Relaxed surfaces of Lu2O2Bi (I4/mmm)

Miller indices refer to the conventional cell with roughly a = 3.8 Å, c = 13.2 Å. A slab's termination, or an adsorbate's site, needn't be the most stable one. Unless it was free, the lattice is the bulk crystal's, which may come from another functional.

A (103) slab (5 Bi, 10 Lu and 10 O atoms), relaxed in r2SCAN+rVV10:
25
Lattice="3.7751 0 0 -1.8876 8.6674 0 0 0 28.1012" pbc="T T F"
O 1.888 2.409 7.558
Lu 0 3.205 8.245
Bi 1.888 6.119 8.294
Lu 1.888 0.393 8.418
O 0 1.214 9.048
O 1.888 0.02 10.509
Lu 0 0.816 11.221
Lu 0 6.607 11.178
Bi 1.888 3.653 11.257
O 1.888 7.434 11.9
O 0 6.207 13.323
Lu 1.888 7.026 14.026
Bi 1.888 1.268 14.051
Lu 0 4.178 14.075
O 1.888 4.997 14.779
O 0 3.77 16.201
Bi 0 7.551 16.844
Lu 0 1.721 16.88
Lu 1.888 4.597 16.923
O 1.888 2.517 17.592
O 0 1.322 19.053
Lu 1.888 2.143 19.683
Bi 0 5.085 19.807
Lu 1.888 7.999 19.856
O 1.888 0.127 20.543

A (001) slab (4 Bi, 8 Lu and 8 O atoms), relaxed in r2SCAN+rVV10:
20
Lattice="3.7751 0 0 0 7.5502 0 0 0 28.3638" pbc="T T F"
Bi 0 0 7.623
Lu 1.888 1.717 9.849
Lu 1.888 5.833 9.849
O 1.888 3.775 10.614
O 0 1.849 10.936
O 0 5.701 10.936
O 1.888 0 11.115
Lu 0 3.775 11.848
Lu 0 0 12.12
Bi 1.888 2.021 14.182
Bi 1.888 5.529 14.182
Lu 0 0 16.244
Lu 0 3.775 16.515
O 1.888 0 17.249
O 0 1.849 17.428
O 0 5.701 17.428
O 1.888 3.775 17.75
Lu 1.888 1.717 18.514
Lu 1.888 5.833 18.514
Bi 0 0 20.741

A (101) slab (8 Bi, 16 Lu and 16 O atoms), relaxed in r2SCAN+rVV10:
40
Lattice="7.0841 0 0 2.0118 7.2773 0 0 0 29.752" pbc="T T F"
Bi 8.952 7.266 8.149
O 3.542 0.992 8.446
O 4.734 4.548 8.419
Lu 5.016 2.476 8.839
Lu 6.025 6.22 8.771
Lu 2.097 1.333 10
Lu 3.205 5.025 9.96
O 3.561 2.925 10.301
O 4.672 6.543 10.353
Bi 7.161 3.861 11.091
Bi 6.121 0.26 11.191
O 2.582 1.234 12.143
O 3.582 4.89 12.126
Lu 4.059 2.798 12.44
Lu 5.091 6.416 12.485
Lu 1.066 1.667 13.647
Lu 2.066 5.299 13.645
O 2.557 3.211 13.965
O 3.563 6.846 13.971
Bi 5.095 0.555 14.816
Bi 6.055 4.196 14.936
O 1.509 1.54 15.787
O 2.515 5.183 15.781
Lu 3 3.084 16.105
Lu 4.012 6.729 16.107
Lu 7.092 1.953 17.312
Lu 8.072 5.612 17.267
O 1.485 3.517 17.609
O 2.496 7.138 17.626
Bi 5.03 4.491 18.561
Bi 3.99 0.89 18.661
O 8.491 5.485 19.399
O 0.505 1.826 19.451
Lu 1.969 3.417 19.752
Lu 2.873 7.003 19.792
Lu 6.134 2.275 20.913
Lu 7.138 5.808 20.981
O 6.417 0.203 21.333
O 7.609 3.759 21.306
Bi 4.21 4.762 21.603

A (102) slab (14 Bi, 28 Lu and 28 O atoms), relaxed in r2SCAN+rVV10:
70
Lattice="7.5502 0 0 0 15.1406 0 0 0 26.6928" pbc="T T F"
O 1.894 2.603 7.553
O 5.657 2.814 7.584
Lu 3.717 3.57 8.14
Bi 1.876 6.207 8.133
Lu 0.055 3.542 8.15
Lu 1.912 0.84 8.835
Lu 5.637 0.925 8.832
Bi 3.807 13.276 9.1
O -0.001 9.574 9.206
O 3.775 9.574 9.199
O 0.006 1.776 9.275
O 3.767 1.837 9.307
Bi 7.532 13.185 9.25
Lu 1.893 10.448 9.724
Lu 5.655 10.423 9.762
Lu 0.051 7.729 10.314
Lu 3.723 7.724 10.305
Bi 5.674 4.764 10.808
O 5.66 8.549 10.836
O 5.656 0.997 10.948
Bi 1.866 4.703 10.901
O 1.889 8.662 10.925
O 1.893 0.982 10.951
Lu 0.003 1.894 11.492
Lu 3.772 1.918 11.511
Lu 1.901 14.209 11.984
Lu 5.649 14.218 11.995
O 0.002 0.007 12.527
O 3.773 0.029 12.545
O 0.012 7.609 12.521
O 3.762 7.593 12.502
Bi 7.528 11.405 12.474
Bi 3.803 11.343 12.557
Lu 5.656 8.503 13.043
Lu 1.892 8.537 13.106
Lu 0.006 5.736 13.65
Lu 3.771 5.703 13.587
Bi 1.859 2.896 14.135
O 1.889 14.211 14.148
Bi 5.685 2.834 14.219
O 1.901 6.647 14.191
O 5.65 6.63 14.172
O 5.661 14.233 14.166
Lu 0.013 0.021 14.698
Lu 3.761 0.03 14.709
Lu 1.891 12.322 15.182
Lu 5.66 12.345 15.201
O 0.006 13.243 15.745
O 3.77 13.258 15.741
O 3.774 5.578 15.767
Bi 3.796 9.536 15.792
O 0.002 5.69 15.857
Bi 7.538 9.475 15.885
Lu 1.94 6.515 16.388
Lu 5.612 6.511 16.379
Lu 0.007 3.817 16.931
Lu 3.77 3.792 16.969
Bi 5.68 1.055 17.442
O 1.896 12.403 17.386
O 5.657 12.463 17.418
O 1.888 4.665 17.494
O 5.663 4.665 17.487
Bi 1.855 0.964 17.592
Lu 0.025 13.315 17.861
Lu 3.751 13.4 17.857
Lu 5.607 10.698 18.543
Bi 3.786 8.032 18.56
Lu 1.946 10.67 18.553
O 0.005 11.426 19.109
O 3.769 11.636 19.14

A (105) slab (12 Bi, 24 Lu and 24 O atoms), relaxed in r2SCAN+rVV10:
60
Lattice="3.7751 0 0 0 22.9896 0 0 0 28.1703" pbc="T T F"
Bi 0 22.853 7.785
O 0 16.722 8.057
O 1.888 4.909 8.163
Lu 0 14.619 8.283
Lu 1.888 2.772 8.639
Lu 0 5.546 8.997
Lu 1.888 17.275 8.967
O 1.888 15.062 9.106
O 0 3.449 9.421
Bi 1.888 8.366 9.645
Bi 0 20.058 9.711
O 0 13.277 9.989
Lu 0 11.043 10.473
O 1.888 1.996 10.613
Lu 1.888 22.818 10.707
Lu 1.888 13.902 11.02
O 1.888 11.764 11.236
Lu 0 2.591 11.467
O 0 0.431 11.636
Bi 0 16.912 11.728
Bi 1.888 5.343 11.997
O 0 10.265 12.433
O 1.888 21.833 12.641
Lu 0 8.078 12.653
Lu 1.888 19.679 12.671
Lu 1.888 10.879 13.305
O 1.888 8.73 13.536
Lu 0 22.411 13.542
O 0 20.237 13.599
Bi 0 13.716 13.81
Bi 1.888 2.171 14.361
O 0 7.157 14.634
Lu 1.888 16.466 14.628
O 1.888 18.639 14.571
Lu 0 5.008 14.865
Lu 1.888 7.809 15.517
O 0 17.043 15.529
Lu 0 19.197 15.499
O 1.888 5.622 15.737
Bi 0 10.545 16.174
Bi 1.888 21.964 16.442
O 1.888 15.456 16.534
Lu 1.888 13.297 16.703
O 0 4.123 16.934
Lu 0 1.985 17.151
Lu 0 16.059 17.463
O 0 13.891 17.557
Lu 1.888 4.844 17.697
O 1.888 2.61 18.182
Bi 0 7.521 18.525
Bi 1.888 18.818 18.46
O 1.888 12.438 18.75
O 0 0.825 19.065
Lu 1.888 10.341 19.174
Lu 0 21.602 19.204
Lu 0 13.115 19.531
Lu 1.888 1.268 19.887
O 0 10.978 20.008
O 1.888 22.154 20.113
Bi 1.888 16.024 20.385
